Relaxed structures: Ca2SF2

In Ca2SF2, every S atom was replaced by O, Se or Te. Each began in the structure of Ca2SF2, and the atoms and the lattice relaxed within its symmetry.

Ca2SF2 (P-3m1), relaxed in HSE06 (our DFT code):
{"group": "P-3m1", "cell": {"a": 3.929, "c": 6.516}, "sites": [["Ca", "2d", "1/3", "2/3", 0.2577], ["F", "2d", "1/3", "2/3", 0.6187], ["S", "1a", 0, 0, 0]]}

Ca2SF2 (P-3m1), relaxed in PBEsol (VASP):
{"group": "P-3m1", "cell": {"a": 3.888, "c": 6.473}, "sites": [["Ca", "2d", "1/3", "2/3", 0.2576], ["F", "2d", "1/3", "2/3", 0.6196], ["S", "1a", 0, 0, 0]]}

Ca2SF2 (P-3m1), relaxed in LDA (our DFT code):
{"group": "P-3m1", "cell": {"a": 3.823, "c": 6.377}, "sites": [["Ca", "2d", "1/3", "2/3", 0.2592], ["F", "2d", "1/3", "2/3", 0.6193], ["S", "1a", 0, 0, 0]]}

Ca2OF2 (P-3m1), relaxed in PBEsol (VASP):
{"group": "P-3m1", "cell": {"a": 3.586, "c": 6.055}, "sites": [["Ca", "2d", "1/3", "2/3", 0.22], ["F", "2d", "1/3", "2/3", 0.6334], ["O", "1a", 0, 0, 0]]}

Ca2OF2 (P-3m1), relaxed in r2SCAN (our DFT code):
{"group": "P-3m1", "cell": {"a": 3.6, "c": 6.056}, "sites": [["Ca", "2d", "1/3", "2/3", 0.2209], ["F", "2d", "1/3", "2/3", 0.6327], ["O", "1a", 0, 0, 0]]}

Ca2OF2 (P-3m1), relaxed in LDA (our DFT code):
{"group": "P-3m1", "cell": {"a": 3.536, "c": 5.908}, "sites": [["Ca", "2d", "1/3", "2/3", 0.2215], ["F", "2d", "1/3", "2/3", 0.6314], ["O", "1a", 0, 0, 0]]}

Ca2SeF2 (P-3m1), relaxed in PBEsol (VASP):
{"group": "P-3m1", "cell": {"a": 3.967, "c": 6.632}, "sites": [["Ca", "2d", "1/3", "2/3", 0.2665], ["F", "2d", "1/3", "2/3", 0.616], ["Se", "1a", 0, 0, 0]]}

Ca2SeF2 (P-3m1), relaxed in LDA (our DFT code):
{"group": "P-3m1", "cell": {"a": 3.895, "c": 6.535}, "sites": [["Ca", "2d", "1/3", "2/3", 0.2679], ["F", "2d", "1/3", "2/3", 0.6161], ["Se", "1a", 0, 0, 0]]}

Ca2TeF2 (P-3m1), relaxed in PBEsol (VASP):
{"group": "P-3m1", "cell": {"a": 4.105, "c": 6.958}, "sites": [["Ca", "2d", "1/3", "2/3", 0.282], ["F", "2d", "1/3", "2/3", 0.6096], ["Te", "1a", 0, 0, 0]]}

Ca2TeF2 (P-3m1), relaxed in r2SCAN (our DFT code):
{"group": "P-3m1", "cell": {"a": 4.158, "c": 6.967}, "sites": [["Ca", "2d", "1/3", "2/3", 0.2823], ["F", "2d", "1/3", "2/3", 0.6081], ["Te", "1a", 0, 0, 0]]}

Ca2TeF2 (P-3m1), relaxed in LDA (our DFT code):
{"group": "P-3m1", "cell": {"a": 4.026, "c": 6.865}, "sites": [["Ca", "2d", "1/3", "2/3", 0.2835], ["F", "2d", "1/3", "2/3", 0.6101], ["Te", "1a", 0, 0, 0]]}

Ca2SeF2 (P-3m1), held on the lattice of Ca2SF2, relaxed in HSE06 (our DFT code):
{"group": "P-3m1", "cell": {"a": 3.929, "c": 6.516}, "sites": [["Ca", "2d", "1/3", "2/3", 0.2662], ["F", "2d", "1/3", "2/3", 0.6167], ["Se", "1a", 0, 0, 0]]}

Ca2SeF2 (P-3m1), held on the lattice of Ca2SF2, relaxed in PBEsol (VASP):
{"group": "P-3m1", "cell": {"a": 3.888, "c": 6.473}, "sites": [["Ca", "2d", "1/3", "2/3", 0.2661], ["F", "2d", "1/3", "2/3", 0.618], ["Se", "1a", 0, 0, 0]]}

Ca2SeF2 (P-3m1), held on the lattice of Ca2SF2, relaxed in r2SCAN (our DFT code):
{"group": "P-3m1", "cell": {"a": 3.916, "c": 6.498}, "sites": [["Ca", "2d", "1/3", "2/3", 0.2667], ["F", "2d", "1/3", "2/3", 0.617], ["Se", "1a", 0, 0, 0]]}

Ca2SeF2 (P-3m1), held on the lattice of Ca2SF2, relaxed in LDA (our DFT code):
{"group": "P-3m1", "cell": {"a": 3.823, "c": 6.376}, "sites": [["Ca", "2d", "1/3", "2/3", 0.2674], ["F", "2d", "1/3", "2/3", 0.6182], ["Se", "1a", 0, 0, 0]]}
